Relaxed surfaces of AgAuBeSiTe4 (I-4)

Miller indices refer to the conventional cell with roughly a = 6.2 Å, c = 11.6 Å. A slab's termination, or an adsorbate's site, needn't be the most stable one. Unless it was free, the lattice is the bulk crystal's, which may come from another functional.

A (101) slab (3 Ag, 3 Au, 3 Be, 3 Si and 12 Te atoms), relaxed in r2SCAN with the first 10 atoms held:
24
Lattice="6.1872 0 0 -3.0936 6.5671 0 0 0 29.9204" pbc="T T F"
Au 0 6.207 11.805
Te -1.503 4.067 12.658
Be 0 2.195 13.169
Te 4.854 0.243 13.831
Si 3.094 4.75 14.534
Te 1.503 2.811 15.01
Ag 3.094 0.738 15.898
Te -1.76 5.312 16.637
Au 0 3.293 17.263
Te 4.684 1.152 18.115
Te 1.564 0.332 7.305
Te -1.288 3.053 8.159
Be -0.343 5.23 8.474
Si 0.033 1.101 9.084
Te 1.626 5.66 9.709
Ag 3.259 3.496 10.296
Te 1.349 1.684 11.213
Be 3.101 5.849 18.607
Te 1.762 3.882 19.307
Si 3.138 1.845 20.016
Te -1.473 6.367 20.431
Ag -0.282 3.89 21.094
Au -0.171 1.055 21.773
Te 3.937 2.437 22.372

A (110) slab (6 Ag, 6 Au, 6 Be, 6 Si and 24 Te atoms), relaxed in r2SCAN with the first 24 atoms held:
48
Lattice="8.7501 0 0 0 11.5855 0 0 0 27.5251" pbc="T T F"
Te 6.744 1.41 11.455
Te 2.369 7.203 11.455
Be 0 0 11.575
Ag 4.375 0 11.575
Ag 0 5.793 11.575
Be 4.375 5.793 11.575
Te 2.006 1.41 11.695
Te 6.381 7.203 11.695
Te 4.255 4.383 13.581
Te 8.63 10.175 13.581
Si 2.188 2.896 13.763
Au 6.563 2.896 13.763
Au 2.188 8.689 13.763
Si 6.563 8.689 13.763
Te 0.12 4.383 13.944
Te 4.495 10.175 13.944
Te 2.369 1.41 15.83
Te 6.744 7.203 15.83
Ag 0 0 15.95
Be 4.375 0 15.95
Be 0 5.793 15.95
Ag 4.375 5.793 15.95
Te 6.381 1.41 16.07
Te 2.006 7.203 16.07
Te 1.82 7.162 7.376
Te 6.318 1.435 7.584
Ag 0.189 1.492 8.631
Te 8.5 4.67 8.928
Te 4 10.205 8.877
Si 2.113 8.481 9.312
Be 5.938 0.046 9.464
Si 6.523 3.132 9.455
Te 4.387 4.541 9.487
Te 0.155 10.284 9.527
Au 1.863 3.383 9.844
Au 6.351 9.415 9.913
Au 2.399 3.622 17.612
Au 6.887 9.176 17.681
Te 8.595 4.491 17.998
Te 4.363 10.334 18.038
Be 2.812 5.839 18.061
Si 2.227 8.925 18.071
Si 6.638 2.688 18.213
Te 4.75 4.412 18.648
Te 0.25 10.463 18.597
Ag 8.561 7.284 18.895
Te 2.432 7.228 19.941
Te 6.93 1.369 20.149

A (101) slab (6 Ag, 6 Au, 6 Be, 6 Si and 24 Te atoms), relaxed in r2SCAN with the first 22 atoms held:
48
Lattice="7.2593 0 0 -1.9857 11.1945 0 0 0 30.7731" pbc="T T F"
Te 3.57 3.684 12.032
Te -1.053 9.281 12.032
Au 0.993 2.952 12.658
Au 3.63 8.549 12.658
Te -0.303 5.224 13.51
Te 2.334 10.821 13.51
Be 4.622 4.662 14.022
Be 0 10.259 14.022
Te 0.788 1.102 14.684
Te 3.425 6.7 14.684
Si 5.615 0.774 15.387
Si 0.993 6.372 15.387
Te 4.539 3.039 15.862
Te -0.084 8.637 15.862
Ag 1.986 2.484 16.751
Ag 4.622 8.082 16.751
Te 0.933 4.926 17.489
Te 3.57 10.523 17.489
Au 5.615 4.194 18.115
Au 0.993 9.791 18.115
Te 1.683 0.869 18.968
Te 4.32 6.466 18.968
Te 2.268 4.253 8.092
Te 4.845 9.585 8.335
Au 3.285 1.95 8.638
Te 5.965 5.544 8.955
Te 1.43 10.61 9.056
Be 0.226 3.74 9.294
Si 3.7 5.171 10.005
Si -0.973 10.737 9.961
Be 3.321 9.31 10.125
Te -0.174 1.773 10.5
Te 2.365 7.231 10.588
Ag 4.433 1.162 11.179
Ag -0.323 6.747 11.227
Be 6.617 0.309 19.5
Be 2.02 5.889 19.537
Te 5.436 2.353 20.14
Te 0.75 7.926 20.135
Si 2.978 2.093 20.846
Si 5.587 7.482 20.942
Te 4.388 9.766 21.246
Te 2.024 4.353 21.399
Ag -0.698 4.26 21.749
Ag 1.641 9.79 21.907
Au -0.973 10.914 22.539
Te 3.15 1.005 23.144
Te 5.485 6.358 23.073

A (102) slab (5 Ag, 5 Au, 5 Be, 5 Si and 20 Te atoms), relaxed in r2SCAN with the first 8 atoms held:
40
Lattice="6.1872 0 0 0 16.9514 0 0 0 23.1494" pbc="T T F"
Te 1.503 3.95 11.429
Ag 3.094 1.701 11.603
Si 3.094 5.939 11.603
Te 1.76 8.115 11.601
Be 3.094 10.176 11.603
Au 3.094 14.414 11.603
Te 1.59 12.113 11.721
Te 1.333 16.528 11.66
Te 1.147 8.775 7.043
Te 1.818 12.815 6.953
Te 1.045 4.07 7.187
Te 1.515 16.578 7.524
Ag 2.29 6.374 7.909
Au 2.639 2.166 8.012
Si 2.257 10.666 8.119
Be 2.763 14.662 8.158
Ag 0.307 12.189 9.236
Be 0.079 3.972 9.342
Au 0.208 7.814 9.413
Te 4.747 14.494 9.417
Te 4.843 1.874 9.48
Te 4.559 5.837 9.492
Te 4.303 10.304 9.485
Si 6.157 16.653 9.498
Te 4.588 10.112 13.575
Au 0.019 3.97 13.7
Te 4.456 6.025 13.747
Si 6.138 12.128 13.744
Te 4.813 14.337 13.738
Be 6.154 16.336 13.669
Te 4.803 1.526 13.778
Ag 0.382 8.081 14.052
Si 2.653 1.648 14.935
Ag 2.549 14.152 15.209
Be 2.632 5.822 15.272
Au 2.504 9.742 15.322
Te 1.381 16.602 15.668
Te 1.685 3.699 15.916
Te 1.099 12.01 15.938
Te 1.604 7.501 16.455

A (121) slab (8 Ag, 8 Au, 8 Be, 8 Si and 32 Te atoms), relaxed in r2SCAN with the first 22 atoms held:
64
Lattice="11.3693 0 0 -0.8314 14.4947 0 0 0 25.1653" pbc="T T F"
Te 2.139 5.056 11.059
Te 1.724 12.303 11.059
Be 1.684 0.097 11.237
Be 1.268 7.344 11.237
Te 6.358 6.049 11.713
Te 5.942 13.296 11.713
Au 5.685 1.321 11.91
Au 5.269 8.568 11.91
Te 10.744 0.048 12.07
Te 10.329 7.295 12.07
Ag 9.686 2.545 12.583
Ag 9.27 9.792 12.583
Te 3.081 1.376 12.797
Te 2.665 8.624 12.797
Si 2.318 3.769 13.255
Si 1.902 11.016 13.255
Te 7.19 2.705 13.75
Te 6.775 9.952 13.75
Be 6.319 4.993 13.928
Be 5.903 12.24 13.928
Te 0.039 3.698 14.404
Te -0.376 10.945 14.404
Te 4.484 6.386 6.981
Te 4.075 13.617 6.962
Ag 10.558 1.624 8.223
Te 8.379 7.456 8.421
Te 8.432 0.069 8.455
Si 3.731 7.961 8.61
Si 4.325 0.649 8.719
Te 1.775 0.839 8.914
Te 1.21 8.098 8.879
Be 7.729 2.148 9.438
Te 5.472 2.771 9.439
Be 7.353 9.358 9.358
Te 5.059 9.943 9.442
Ag 4.522 5.633 9.624
Ag 4.108 12.773 9.617
Au 0.765 3.214 9.733
Au 0.348 10.403 9.795
Te 9.02 10.983 9.947
Te 9.401 3.786 10.031
Si 8.621 6.228 10.556
Si 8.227 13.329 10.615
Te 3.941 5.147 14.662
Te 3.512 12.386 14.674
Au 9.824 14.106 14.705
Au 10.389 6.715 14.803
Ag 3.259 0.484 15.528
Ag 3.026 7.816 15.495
Te 7.734 6.189 15.561
Te 7.162 13.456 15.583
Be 10.703 8.941 15.84
Be 10.925 1.782 15.917
Si 7.014 8.594 15.938
Si 7.32 1.381 15.987
Au 4.322 3.196 16.284
Au 3.999 10.465 16.306
Te 0.863 0.047 16.841
Te 0.681 7.311 16.778
Ag 9.525 12.264 16.81
Te 9.078 2.59 17.209
Te 8.888 9.623 17.311
Te 5.259 1.114 17.425
Te 4.988 8.39 17.433

A (100) slab (8 Ag, 8 Au, 8 Be, 8 Si and 32 Te atoms), relaxed in r2SCAN with the first 24 atoms held:
64
Lattice="11.5855 0 0 0 12.3745 0 0 0 26.8612" pbc="T T F"
Ag 0 0 11.884
Be 5.793 0 11.884
Au 2.896 3.094 11.884
Si 8.689 3.094 11.884
Ag 0 6.187 11.884
Be 5.793 6.187 11.884
Au 2.896 9.281 11.884
Si 8.689 9.281 11.884
Te 7.203 4.684 13.217
Te 7.203 10.871 13.217
Te 4.383 1.333 13.387
Te 4.383 7.52 13.387
Te 10.175 1.76 13.474
Te 10.175 7.948 13.474
Te 1.41 4.597 13.644
Te 1.41 10.784 13.644
Si 2.896 0 14.977
Au 8.689 0 14.977
Be 0 3.094 14.977
Ag 5.793 3.094 14.977
Si 2.896 6.187 14.977
Au 8.689 6.187 14.977
Be 0 9.281 14.977
Ag 5.793 9.281 14.977
Te 4.098 1.251 6.896
Te 11.023 7.189 7.192
Te 1.402 10.767 7.369
Te 1.437 5.128 7.573
Si 2.85 0.026 8.609
Be 0.388 9.02 8.622
Ag 5.013 2.878 8.766
Si 3.247 6.694 8.897
Au 9.232 6.862 9.043
Ag 4.759 8.643 9.073
Be 0.546 3.653 9.313
Au 8.77 12.293 9.9
Te 1.384 1.603 10.108
Te 10.074 4.443 10.228
Te 10.366 10.341 10.248
Te 1.452 7.772 10.328
Te 4.364 11.113 10.297
Te 4.358 4.914 10.398
Te 7.035 1.692 10.5
Te 7.166 7.754 10.468
Te 1.243 1.402 16.361
Te 1.373 7.714 16.393
Te 7.245 7.696 16.533
Te 10.151 10.554 16.463
Te 10.157 4.355 16.564
Te 4.574 5.127 16.613
Te 4.281 11.025 16.634
Te 7.177 1.49 16.754
Au 2.977 3.175 16.961
Be 6.338 11.815 17.548
Ag 10.552 6.825 17.788
Au 3.439 8.606 17.819
Si 9.04 8.774 17.964
Ag 10.806 0.216 18.095
Be 6.181 6.448 18.24
Si 8.643 3.068 18.253
Te 7.23 10.34 19.288
Te 7.195 4.701 19.493
Te 5.231 8.279 19.67
Te 9.89 1.842 19.965
